Relaxed structures from a DFT study of CF4 adsorbed on α-quartz SiO2(0001) with 9.7 geminal silanols per nm²

They can include metastable forms and reference structures, such as a clean host or a free molecule. Learned potentials proposed many of the starting structures, and made any amorphous part.

A slab (CF4H28O84Si35), relaxed in r2SCAN+rVV10 with the first 56 atoms held:
152
Lattice="12.8783 0 0 -6.4392 11.153 0 0 0 26" pbc="T T F"
O 4.898 0.035 5
H 0.004 0.703 5.009
O 0.299 1.628 5
H 8.283 2.296 5.009
O 8.578 3.221 5
H 3.683 3.89 5.009
O 3.978 4.815 5
H -0.916 5.483 5.009
O -0.621 6.408 5
H 7.363 7.076 5.009
O 7.658 8.001 5
H 2.764 8.669 5.009
O 3.058 9.595 5
H -1.836 10.263 5.009
H 6.634 0.006 5.192
H 2.035 1.599 5.192
H 10.314 3.192 5.192
H 5.714 4.786 5.192
H 1.115 6.379 5.192
H -3.485 7.972 5.192
H 4.794 9.565 5.192
O 7.541 0.274 5.441
O 2.942 1.867 5.441
O -1.658 3.46 5.441
O 6.621 5.053 5.441
O 2.022 6.647 5.441
O -2.578 8.24 5.441
O 5.701 9.833 5.441
Si 4.106 0.968 6.098
Si -0.493 2.562 6.098
Si 7.786 4.155 6.098
Si 3.187 5.748 6.098
Si -1.413 7.341 6.098
Si 6.866 8.935 6.098
Si 2.267 10.528 6.098
O 9.677 0.513 6.697
O 5.077 2.107 6.697
O 0.478 3.7 6.697
O 8.757 5.293 6.697
O 4.157 6.887 6.697
O -0.442 8.48 6.697
O -5.042 10.073 6.697
O -0.869 1.538 7.291
O 7.41 3.131 7.291
O 2.81 4.724 7.291
O -1.789 6.317 7.291
O 6.49 7.911 7.291
O 1.891 9.504 7.291
O -2.709 11.097 7.291
Si 10.744 0.739 7.89
Si 6.144 2.333 7.89
Si 1.545 3.926 7.89
Si -3.054 5.519 7.89
Si 5.224 7.113 7.89
Si 0.625 8.706 7.89
Si -3.974 10.299 7.89
O 6.616 0.913 8.486
O 2.017 2.506 8.485
O 10.296 4.098 8.484
O 5.696 5.693 8.485
O 1.097 7.286 8.486
O -3.497 8.879 8.481
O 4.777 10.472 8.483
O 10.066 1.574 9.096
O 5.466 3.168 9.096
O 0.866 4.761 9.095
O 9.148 6.354 9.096
O 4.547 7.947 9.096
O -0.053 9.541 9.095
O -4.652 11.133 9.096
Si 1.748 1.475 9.699
Si 10.027 3.068 9.699
Si 5.427 4.662 9.7
Si 0.827 6.255 9.699
Si -3.768 7.85 9.696
Si 4.508 9.442 9.699
Si -0.092 11.035 9.7
O 4.895 0.089 10.377
O 0.296 1.682 10.375
O 8.576 3.279 10.376
O 3.976 4.871 10.377
O -0.625 6.463 10.375
O 7.657 8.063 10.366
O 3.057 9.65 10.375
O 7.49 0.118 10.819
O 2.891 1.712 10.818
O -1.707 3.306 10.816
O 6.57 4.9 10.818
O 1.969 6.49 10.819
O -2.628 8.087 10.818
O 5.652 9.683 10.816
Si 4.188 1.032 11.485
Si -0.41 2.626 11.483
Si 7.869 4.22 11.485
Si 3.267 5.811 11.486
Si -1.33 7.405 11.485
Si 6.95 8.999 11.479
Si 2.35 10.592 11.485
O 9.858 0.535 11.988
O 5.259 2.126 11.988
O 0.66 3.72 11.987
O 8.937 5.316 11.991
O 4.333 6.908 11.993
O -0.258 8.499 11.988
O -4.86 10.091 11.992
O 3.738 0.205 12.8
O -0.86 1.8 12.798
O 7.419 3.39 12.798
O 2.819 4.981 12.8
O -1.78 6.578 12.799
O 6.5 8.159 12.782
O 1.902 9.763 12.798
Si 10.771 0.891 13.281
Si 6.171 2.483 13.282
Si 1.569 4.076 13.283
Si -3.029 5.671 13.284
Si 5.254 7.259 13.28
Si 0.653 8.856 13.282
Si -3.949 10.449 13.285
O 6.912 1.232 13.992
O 2.308 2.825 13.995
O -2.286 4.419 13.99
O 5.994 6.008 13.989
O 1.394 7.606 13.994
O -3.203 9.201 13.994
O 5.077 10.793 13.986
H 6.503 0.364 14.181
H 1.899 1.957 14.184
H 10.183 3.553 14.183
H 5.584 5.141 14.181
H 0.984 6.739 14.182
H -3.616 8.338 14.196
H 4.666 9.929 14.188
O 1.565 0.193 14.294
H 8.892 1.589 14.284
O 9.846 1.783 14.294
H 4.292 3.183 14.285
O 5.246 3.378 14.292
H -0.309 4.779 14.283
O 0.645 4.974 14.29
H 7.973 6.378 14.288
O 8.929 6.565 14.299
H 3.38 7.962 14.288
O 4.335 8.154 14.299
H -1.226 9.558 14.283
O -0.272 9.754 14.29
H -5.828 11.147 14.283
F 7.009 8.612 15.624
C 6.462 8.661 16.838
F 5.573 9.638 16.875
F 5.874 7.507 17.097
F 7.41 8.889 17.73

A slab (CF4H28O84Si35), relaxed in r2SCAN+rVV10 with the first 56 atoms held:
152
Lattice="12.8783 0 0 -6.4392 11.153 0 0 0 26" pbc="T T F"
O 4.898 0.035 5
H 0.004 0.703 5.009
O 0.299 1.628 5
H 8.283 2.296 5.009
O 8.578 3.221 5
H 3.683 3.89 5.009
O 3.978 4.815 5
H -0.916 5.483 5.009
O -0.621 6.408 5
H 7.363 7.076 5.009
O 7.658 8.001 5
H 2.764 8.669 5.009
O 3.058 9.595 5
H -1.836 10.263 5.009
H 6.634 0.006 5.192
H 2.035 1.599 5.192
H 10.314 3.192 5.192
H 5.714 4.786 5.192
H 1.115 6.379 5.192
H -3.485 7.972 5.192
H 4.794 9.565 5.192
O 7.541 0.274 5.441
O 2.942 1.867 5.441
O -1.658 3.46 5.441
O 6.621 5.053 5.441
O 2.022 6.647 5.441
O -2.578 8.24 5.441
O 5.701 9.833 5.441
Si 4.106 0.968 6.098
Si -0.493 2.562 6.098
Si 7.786 4.155 6.098
Si 3.187 5.748 6.098
Si -1.413 7.341 6.098
Si 6.866 8.935 6.098
Si 2.267 10.528 6.098
O 9.677 0.513 6.697
O 5.077 2.107 6.697
O 0.478 3.7 6.697
O 8.757 5.293 6.697
O 4.157 6.887 6.697
O -0.442 8.48 6.697
O -5.042 10.073 6.697
O -0.869 1.538 7.291
O 7.41 3.131 7.291
O 2.81 4.724 7.291
O -1.789 6.317 7.291
O 6.49 7.911 7.291
O 1.891 9.504 7.291
O -2.709 11.097 7.291
Si 10.744 0.739 7.89
Si 6.144 2.333 7.89
Si 1.545 3.926 7.89
Si -3.054 5.519 7.89
Si 5.224 7.113 7.89
Si 0.625 8.706 7.89
Si -3.974 10.299 7.89
O 6.616 0.913 8.486
O 2.017 2.506 8.487
O 10.301 4.099 8.482
O 5.696 5.693 8.484
O 1.096 7.286 8.487
O -3.502 8.879 8.485
O 4.777 10.472 8.485
O 10.066 1.574 9.095
O 5.466 3.168 9.096
O 0.866 4.761 9.095
O 9.146 6.353 9.096
O 4.545 7.948 9.095
O -0.053 9.541 9.095
O -4.654 11.133 9.095
Si 1.745 1.474 9.7
Si 10.029 3.07 9.697
Si 5.427 4.662 9.699
Si 0.827 6.254 9.7
Si -3.772 7.848 9.699
Si 4.506 9.442 9.7
Si -0.093 11.035 9.7
O 4.894 0.089 10.377
O 0.293 1.681 10.375
O 8.576 3.282 10.368
O 3.976 4.87 10.377
O -0.625 6.46 10.379
O 7.655 8.055 10.376
O 3.055 9.652 10.378
O 7.488 0.119 10.82
O 2.886 1.708 10.821
O -1.709 3.306 10.819
O 6.572 4.903 10.816
O 1.97 6.491 10.819
O -2.629 8.085 10.818
O 5.65 9.677 10.818
Si 4.185 1.028 11.487
Si -0.412 2.623 11.486
Si 7.868 4.217 11.481
Si 3.268 5.811 11.486
Si -1.333 7.403 11.487
Si 6.947 8.997 11.485
Si 2.347 10.592 11.488
O 9.854 0.536 11.994
O 5.249 2.126 11.995
O 0.661 3.717 11.988
O 8.935 5.309 11.997
O 4.337 6.907 11.99
O -0.262 8.498 11.99
O -4.862 10.092 11.989
O 3.737 0.197 12.8
O -0.862 1.797 12.8
O 7.416 3.377 12.783
O 2.82 4.983 12.799
O -1.785 6.578 12.801
O 6.499 8.169 12.799
O 1.898 9.762 12.8
Si 10.767 0.891 13.286
Si 6.169 2.479 13.283
Si 1.57 4.075 13.282
Si -3.03 5.668 13.289
Si 5.251 7.261 13.283
Si 0.649 8.855 13.284
Si -3.953 10.447 13.285
O 6.907 1.229 13.996
O 2.312 2.826 13.994
O -2.28 4.421 13.997
O 5.996 6.009 13.986
O 1.391 7.604 13.995
O -3.216 9.195 13.998
O 5.071 10.792 13.993
H 6.497 0.361 14.186
H 1.903 1.958 14.184
H 10.185 3.559 14.201
H 5.586 5.145 14.186
H 0.981 6.736 14.183
H -3.625 8.328 14.186
H 4.661 9.926 14.186
O 1.562 0.193 14.291
H 8.893 1.601 14.292
O 9.848 1.786 14.301
H 4.293 3.186 14.282
O 5.248 3.377 14.298
H -0.31 4.776 14.282
O 0.644 4.972 14.29
H 7.968 6.361 14.287
O 8.922 6.561 14.3
H 3.374 7.959 14.287
O 4.328 8.154 14.296
H -1.229 9.554 14.286
O -0.276 9.75 14.294
H -5.831 11.151 14.284
F 7.951 3.827 15.598
C 7.491 3.962 16.841
F 6.627 4.961 16.879
F 6.899 2.841 17.209
F 8.505 4.219 17.65

A slab (CF4H28O84Si35), relaxed in r2SCAN+rVV10 with the first 56 atoms held:
152
Lattice="12.8783 0 0 -6.4392 11.153 0 0 0 26" pbc="T T F"
O 4.898 0.035 5
H 0.004 0.703 5.009
O 0.299 1.628 5
H 8.283 2.296 5.009
O 8.578 3.221 5
H 3.683 3.89 5.009
O 3.978 4.815 5
H -0.916 5.483 5.009
O -0.621 6.408 5
H 7.363 7.076 5.009
O 7.658 8.001 5
H 2.764 8.669 5.009
O 3.058 9.595 5
H -1.836 10.263 5.009
H 6.634 0.006 5.192
H 2.035 1.599 5.192
H 10.314 3.192 5.192
H 5.714 4.786 5.192
H 1.115 6.379 5.192
H -3.485 7.972 5.192
H 4.794 9.565 5.192
O 7.541 0.274 5.441
O 2.942 1.867 5.441
O -1.658 3.46 5.441
O 6.621 5.053 5.441
O 2.022 6.647 5.441
O -2.578 8.24 5.441
O 5.701 9.833 5.441
Si 4.106 0.968 6.098
Si -0.493 2.562 6.098
Si 7.786 4.155 6.098
Si 3.187 5.748 6.098
Si -1.413 7.341 6.098
Si 6.866 8.935 6.098
Si 2.267 10.528 6.098
O 9.677 0.513 6.697
O 5.077 2.107 6.697
O 0.478 3.7 6.697
O 8.757 5.293 6.697
O 4.157 6.887 6.697
O -0.442 8.48 6.697
O -5.042 10.073 6.697
O -0.869 1.538 7.291
O 7.41 3.131 7.291
O 2.81 4.724 7.291
O -1.789 6.317 7.291
O 6.49 7.911 7.291
O 1.891 9.504 7.291
O -2.709 11.097 7.291
Si 10.744 0.739 7.89
Si 6.144 2.333 7.89
Si 1.545 3.926 7.89
Si -3.054 5.519 7.89
Si 5.224 7.113 7.89
Si 0.625 8.706 7.89
Si -3.974 10.299 7.89
O 6.617 0.914 8.487
O 2.022 2.506 8.483
O 10.296 4.099 8.485
O 5.695 5.693 8.486
O 1.096 7.285 8.484
O -3.503 8.879 8.485
O 4.777 10.473 8.486
O 10.066 1.574 9.096
O 5.466 3.168 9.095
O 0.867 4.76 9.096
O 9.145 6.354 9.095
O 4.546 7.948 9.096
O -0.054 9.541 9.095
O -4.651 11.134 9.096
Si 1.75 1.476 9.697
Si 10.027 3.068 9.7
Si 5.427 4.662 9.7
Si 0.828 6.255 9.699
Si -3.772 7.848 9.7
Si 4.507 9.442 9.701
Si -0.093 11.034 9.7
O 4.894 0.089 10.376
O 0.297 1.688 10.369
O 8.576 3.276 10.378
O 3.976 4.869 10.38
O -0.623 6.462 10.377
O 7.657 8.059 10.38
O 3.056 9.649 10.378
O 7.488 0.115 10.821
O 2.891 1.712 10.819
O -1.707 3.309 10.817
O 6.572 4.899 10.818
O 1.973 6.494 10.816
O -2.627 8.085 10.818
O 5.65 9.679 10.82
Si 4.189 1.031 11.486
Si -0.411 2.623 11.482
Si 7.869 4.218 11.486
Si 3.269 5.814 11.486
Si -1.33 7.404 11.485
Si 6.948 9 11.489
Si 2.347 10.588 11.489
O 9.851 0.531 11.996
O 5.259 2.126 11.988
O 0.658 3.716 11.995
O 8.938 5.314 11.99
O 4.339 6.908 11.99
O -0.261 8.499 11.99
O -4.864 10.097 11.996
O 3.74 0.203 12.799
O -0.861 1.784 12.785
O 7.418 3.391 12.8
O 2.814 4.99 12.801
O -1.78 6.577 12.799
O 6.498 8.171 12.802
O 1.899 9.757 12.801
Si 10.768 0.889 13.286
Si 6.168 2.484 13.283
Si 1.572 4.074 13.286
Si -3.027 5.668 13.283
Si 5.249 7.263 13.285
Si 0.647 8.854 13.286
Si -3.948 10.451 13.287
O 6.91 1.235 13.995
O 2.329 2.828 13.988
O -2.28 4.417 13.987
O 5.99 6.012 13.995
O 1.385 7.603 14
O -3.207 9.198 13.994
O 5.066 10.794 14.004
H 6.501 0.367 14.185
H 1.915 1.967 14.195
H 10.19 3.549 14.182
H 5.58 5.144 14.184
H 0.975 6.738 14.193
H -3.616 8.332 14.186
H 4.657 9.925 14.191
H 0.619 0.012 14.298
O 1.575 0.196 14.303
H 8.89 1.601 14.277
O 9.845 1.792 14.293
H 4.289 3.185 14.281
O 5.243 3.381 14.29
H -0.313 4.771 14.274
O 0.643 4.959 14.303
H 7.974 6.366 14.288
O 8.928 6.56 14.297
H 3.371 7.962 14.289
O 4.324 8.158 14.295
H -1.23 9.559 14.286
O -0.276 9.754 14.293
F -0.278 2.272 15.564
C -0.249 2.752 16.807
F -0.991 3.844 16.868
F 0.999 3.039 17.133
F -0.728 1.839 17.634

A slab (CF4H28O84Si35), relaxed in r2SCAN+rVV10 with the first 56 atoms held:
152
Lattice="12.8783 0 0 -6.4392 11.153 0 0 0 26" pbc="T T F"
O 4.898 0.035 5
H 0.004 0.703 5.009
O 0.299 1.628 5
H 8.283 2.296 5.009
O 8.578 3.221 5
H 3.683 3.89 5.009
O 3.978 4.815 5
H -0.916 5.483 5.009
O -0.621 6.408 5
H 7.363 7.076 5.009
O 7.658 8.001 5
H 2.764 8.669 5.009
O 3.058 9.595 5
H -1.836 10.263 5.009
H 6.634 0.006 5.192
H 2.035 1.599 5.192
H 10.314 3.192 5.192
H 5.714 4.786 5.192
H 1.115 6.379 5.192
H -3.485 7.972 5.192
H 4.794 9.565 5.192
O 7.541 0.274 5.441
O 2.942 1.867 5.441
O -1.658 3.46 5.441
O 6.621 5.053 5.441
O 2.022 6.647 5.441
O -2.578 8.24 5.441
O 5.701 9.833 5.441
Si 4.106 0.968 6.098
Si -0.493 2.562 6.098
Si 7.786 4.155 6.098
Si 3.187 5.748 6.098
Si -1.413 7.341 6.098
Si 6.866 8.935 6.098
Si 2.267 10.528 6.098
O 9.677 0.513 6.697
O 5.077 2.107 6.697
O 0.478 3.7 6.697
O 8.757 5.293 6.697
O 4.157 6.887 6.697
O -0.442 8.48 6.697
O -5.042 10.073 6.697
O -0.869 1.538 7.291
O 7.41 3.131 7.291
O 2.81 4.724 7.291
O -1.789 6.317 7.291
O 6.49 7.911 7.291
O 1.891 9.504 7.291
O -2.709 11.097 7.291
Si 10.744 0.739 7.89
Si 6.144 2.333 7.89
Si 1.545 3.926 7.89
Si -3.054 5.519 7.89
Si 5.224 7.113 7.89
Si 0.625 8.706 7.89
Si -3.974 10.299 7.89
O 6.615 0.913 8.486
O 2.023 2.506 8.48
O 10.296 4.098 8.482
O 5.697 5.693 8.486
O 1.097 7.286 8.485
O -3.502 8.879 8.485
O 4.777 10.472 8.485
O 10.066 1.574 9.096
O 5.466 3.168 9.095
O 0.867 4.759 9.096
O 9.146 6.353 9.096
O 4.545 7.948 9.095
O -0.055 9.54 9.094
O -4.652 11.134 9.095
Si 1.75 1.477 9.695
Si 10.026 3.069 9.697
Si 5.426 4.662 9.699
Si 0.826 6.254 9.699
Si -3.773 7.848 9.699
Si 4.506 9.442 9.699
Si -0.096 11.034 9.699
O 4.89 0.089 10.373
O 0.295 1.691 10.362
O 8.574 3.276 10.373
O 3.974 4.869 10.375
O -0.626 6.461 10.374
O 7.654 8.057 10.376
O 3.053 9.651 10.374
O 7.484 0.116 10.82
O 2.888 1.713 10.818
O -1.709 3.312 10.814
O 6.569 4.898 10.819
O 1.969 6.491 10.818
O -2.63 8.084 10.819
O 5.648 9.678 10.819
Si 4.186 1.031 11.484
Si -0.411 2.626 11.476
Si 7.868 4.217 11.484
Si 3.267 5.811 11.484
Si -1.332 7.403 11.484
Si 6.946 8.998 11.485
Si 2.344 10.589 11.485
O 9.847 0.535 11.991
O 5.259 2.124 11.986
O 0.657 3.718 11.991
O 8.938 5.31 11.989
O 4.337 6.906 11.988
O -0.262 8.497 11.987
O -4.863 10.094 11.99
O 3.736 0.204 12.798
O -0.862 1.785 12.777
O 7.418 3.388 12.797
O 2.817 4.984 12.798
O -1.781 6.575 12.798
O 6.497 8.169 12.798
O 1.897 9.758 12.798
Si 10.77 0.886 13.277
Si 6.168 2.481 13.281
Si 1.57 4.074 13.284
Si -3.029 5.668 13.284
Si 5.248 7.262 13.283
Si 0.647 8.853 13.282
Si -3.952 10.45 13.284
O 6.91 1.232 13.992
O 2.318 2.825 13.989
O -2.287 4.419 13.996
O 5.989 6.012 13.993
O 1.387 7.603 13.994
O -3.208 9.199 13.991
O 5.071 10.787 13.985
H 6.501 0.364 14.182
H 1.903 1.963 14.193
H 10.185 3.549 14.182
H 5.581 5.143 14.18
H 0.977 6.735 14.183
H -3.617 8.332 14.182
H 4.66 9.922 14.181
H 0.609 0.004 14.281
O 1.564 0.189 14.297
H 8.896 1.592 14.278
O 9.851 1.782 14.295
H 4.29 3.182 14.28
O 5.244 3.379 14.288
H -0.306 4.767 14.292
O 0.647 4.97 14.295
H 7.97 6.369 14.283
O 8.924 6.565 14.291
H 3.369 7.962 14.284
O 4.323 8.158 14.292
H -1.232 9.556 14.281
O -0.278 9.752 14.289
F -0.342 2.239 15.565
C -0.768 2.18 16.827
F 11.513 1.02 17.03
F -1.617 3.168 17.044
F 0.269 2.296 17.638
